Relaxed structures: Fm-3m Au(111) on Fm-3m Na2O(111)

7 cells of Au(111) on 4 of Na2O(111), with [3-1-2] along [10-1]; the film is strained by +0.4% and +0.4% in the plane and −0.6% along its normal. The learned potential PET-MAD placed the film on the substrate, for up to three pairs of terminations. DFT then relaxed up to 6 Å on each side of the interface, with the rest of the substrate held and the rest of the film rigid, and the same atoms of each slab alone.

The interface (Au35Na48O24), relaxed in r2SCAN+rVV10:
107
Lattice="7.723 0 0 -3.8615 6.6883 0 0 0 43.2" pbc="T T F"
Na -1.925 3.339 6.748
Na 1.936 3.339 6.748
Na -3.856 6.683 6.748
Na 0.006 6.683 6.748
O 1.936 1.113 7.571
O 5.797 1.113 7.571
O 0.005 4.457 7.571
O 3.867 4.457 7.571
Na 0.006 2.228 8.377
Na 3.868 2.228 8.377
Na -1.925 5.572 8.377
Na 1.937 5.572 8.377
Na 1.931 1.112 9.954
Na 5.792 1.112 9.954
Na 0 4.456 9.954
Na 3.861 4.456 9.954
O 0.003 2.228 10.733
O 3.865 2.228 10.733
O -1.928 5.572 10.733
O 1.934 5.572 10.733
Na 0 0 11.521
Na 3.862 0 11.521
Na -1.931 3.344 11.521
Na 1.931 3.344 11.521
Na 0 2.229 13.097
Na 3.861 2.229 13.097
Na -1.931 5.574 13.097
Na 1.931 5.574 13.097
O 0 0 13.886
O 3.862 0 13.886
O -1.931 3.344 13.886
O 1.931 3.344 13.886
Na 1.931 1.115 14.674
Na 5.792 1.115 14.674
Na 0 4.459 14.674
Na 3.862 4.459 14.674
Na 0 0 16.25
Na 3.862 0 16.25
Na -1.931 3.344 16.25
Na 1.931 3.344 16.25
O 1.931 1.115 17.038
O 5.792 1.115 17.038
O 0 4.459 17.038
O 3.862 4.459 17.038
Na 0 2.229 17.827
Na 3.861 2.229 17.827
Na -1.931 5.574 17.827
Na 1.931 5.574 17.827
Na 1.927 1.115 19.409
Na 5.79 1.114 19.414
Na -0.003 4.46 19.414
Na 3.857 4.459 19.412
O -0.004 2.228 20.195
O 3.856 2.231 20.194
O -1.934 5.575 20.194
O 1.927 5.574 20.196
Na 0.001 0 20.986
Na 3.853 0.006 20.985
Na 1.924 3.338 20.985
Na 5.787 3.344 20.985
Na -0.014 2.228 22.608
Na 3.854 2.24 22.609
Na -1.929 5.572 22.605
Na 1.923 5.574 22.588
O 3.856 0.005 23.323
O 7.718 -0.001 23.324
O 1.921 3.346 23.324
O 5.785 3.347 23.316
Na 1.922 1.117 24.247
Na 5.763 1.095 24.238
Na 0.022 4.454 24.242
Na 3.85 4.492 24.239
Au 3.565 0.773 26.881
Au 1.352 2.736 26.881
Au 1.89 5.577 26.894
Au -3.105 6.532 26.874
Au 6.34 1.783 26.996
Au 4.099 3.622 26.997
Au -0.911 4.641 26.992
Au 6.85 0.139 29.312
Au 1.878 1.105 29.273
Au 4.633 2.043 29.331
Au -0.312 3.023 29.332
Au 2.418 3.971 29.313
Au -2.547 4.94 29.33
Au 0.229 5.893 29.313
Au 5.183 0.445 31.655
Au 0.218 1.4 31.655
Au 2.977 2.356 31.655
Au 5.735 3.311 31.655
Au 0.77 4.267 31.655
Au 3.528 5.222 31.655
Au -1.436 6.178 31.655
Au 3.534 0.762 34.011
Au 6.292 1.717 34.011
Au 1.327 2.672 34.011
Au 4.085 3.628 34.011
Au -0.88 4.584 34.011
Au 1.879 5.539 34.011
Au -3.086 6.494 34.011
Au 6.844 0.126 36.422
Au 1.879 1.081 36.422
Au 4.637 2.037 36.422
Au -0.327 2.992 36.422
Au 2.431 3.948 36.422
Au -2.534 4.903 36.422
Au 0.224 5.859 36.422

The strained slab of Fm-3m Au(111) alone (Au35), relaxed in r2SCAN+rVV10:
35
Lattice="7.723 0 0 -3.8615 6.6883 0 0 0 23.04" pbc="T T F"
Au 3.551 0.825 6.816
Au 6.31 1.782 6.816
Au 1.345 2.738 6.816
Au 4.103 3.692 6.816
Au -0.863 4.648 6.816
Au 1.896 5.604 6.816
Au -3.069 6.559 6.816
Au 6.852 0.183 9.189
Au 1.887 1.139 9.189
Au 4.645 2.094 9.189
Au -0.32 3.05 9.189
Au 2.439 4.005 9.189
Au -2.526 4.961 9.189
Au 0.232 5.916 9.189
Au 5.19 0.484 11.527
Au 0.225 1.44 11.527
Au 2.983 2.395 11.527
Au 5.741 3.35 11.527
Au 0.777 4.306 11.527
Au 3.535 5.261 11.527
Au -1.43 6.217 11.527
Au 3.54 0.801 13.883
Au 6.298 1.756 13.883
Au 1.333 2.712 13.883
Au 4.092 3.667 13.883
Au -0.873 4.623 13.883
Au 1.885 5.578 13.883
Au -3.08 6.534 13.883
Au 6.851 0.165 16.293
Au 1.886 1.121 16.293
Au 4.644 2.076 16.293
Au -0.321 3.032 16.293
Au 2.437 3.987 16.293
Au -2.527 4.943 16.293
Au 0.231 5.898 16.293
